Relaxed structures from a DFT study of gaseous TeHPh; name: hydrido(phenyl)tellurium

They can include metastable forms and fragments. An ion may have rearranged or come apart. Learned potentials proposed many of the starting structures.

The neutral form of TeHPh (6 C, 6 H and 1 Te atoms, singlet), relaxed in ωB97X-D3(BJ):
13
pbc="F F F"
Te -2.163 0.085 2.286
H -3.172 -0.938 1.465
C -0.707 1.019 -0.234
C 0.291 1.021 -1.211
C 1.321 0.08 -1.162
C 1.354 -0.864 -0.133
C 0.358 -0.869 0.845
C -0.68 0.07 0.795
H -1.512 1.757 -0.271
H 0.263 1.763 -2.014
H 2.103 0.084 -1.926
H 2.16 -1.602 -0.091
H 0.384 -1.607 1.651

The cation of TeHPh (6 C, 6 H and 1 Te atoms, charge +1, doublet), relaxed in ωB97X-D3(BJ):
13
pbc="F F F"
Te -2.141 -0.532 2.136
H -3.191 0.588 1.516
C -0.859 0.745 -0.286
C 0.165 0.913 -1.205
C 1.334 0.141 -1.104
C 1.49 -0.805 -0.08
C 0.477 -0.988 0.849
C -0.704 -0.211 0.748
H -1.769 1.345 -0.363
H 0.06 1.646 -2.009
H 2.135 0.28 -1.836
H 2.405 -1.398 -0.014
H 0.596 -1.727 1.648

The anion of TeHPh (6 C, 6 H and 1 Te atoms, charge -1, doublet), relaxed in ωB97X-D3(BJ):
13
pbc="F F F"
Te -2.879 0.184 2.014
H -2.103 -1.21 2.517
C -0.663 1.116 -0.381
C 0.46 1.111 -1.216
C 1.405 0.082 -1.113
C 1.208 -0.933 -0.17
C 0.078 -0.911 0.657
C -0.872 0.11 0.567
H -1.401 1.928 -0.471
H 0.604 1.91 -1.955
H 2.287 0.072 -1.764
H 1.943 -1.744 -0.081
H -0.066 -1.714 1.396

The neutral form of TePh (6 C, 5 H and 1 Te atoms, doublet), relaxed in ωB97X-D3(BJ):
12
pbc="F F F"
Te 0.665 -1.395 3.018
C 1.095 -0.789 0.078
C 0.822 -0.216 -1.156
C -0.289 0.607 -1.311
C -1.127 0.857 -0.23
C -0.857 0.287 1.006
C 0.258 -0.541 1.17
H 1.96 -1.431 0.203
H 1.476 -0.412 -1.999
H -0.501 1.053 -2.276
H -1.993 1.499 -0.351
H -1.508 0.481 1.85

The cation of TePh (6 C, 5 H and 1 Te atoms, charge +1, triplet), relaxed in ωB97X-D3(BJ):
12
pbc="F F F"
Te 0.643 -1.383 2.956
C 1.115 -0.796 0.074
C 0.839 -0.217 -1.147
C -0.281 0.605 -1.291
C -1.135 0.855 -0.216
C -0.879 0.286 1.015
C 0.251 -0.542 1.158
H 1.985 -1.434 0.191
H 1.491 -0.402 -1.992
H -0.49 1.056 -2.255
H -2 1.495 -0.345
H -1.541 0.477 1.853

The anion of TePh (6 C, 5 H and 1 Te atoms, charge -1, singlet), relaxed in ωB97X-D3(BJ):
12
pbc="F F F"
Te 0.682 -1.423 3.064
C 1.087 -0.777 0.078
C 0.814 -0.205 -1.159
C -0.296 0.618 -1.329
C -1.124 0.853 -0.237
C -0.848 0.277 0.997
C 0.265 -0.553 1.191
H 1.957 -1.415 0.196
H 1.475 -0.403 -1.999
H -0.51 1.067 -2.295
H -1.997 1.493 -0.346
H -1.505 0.467 1.84
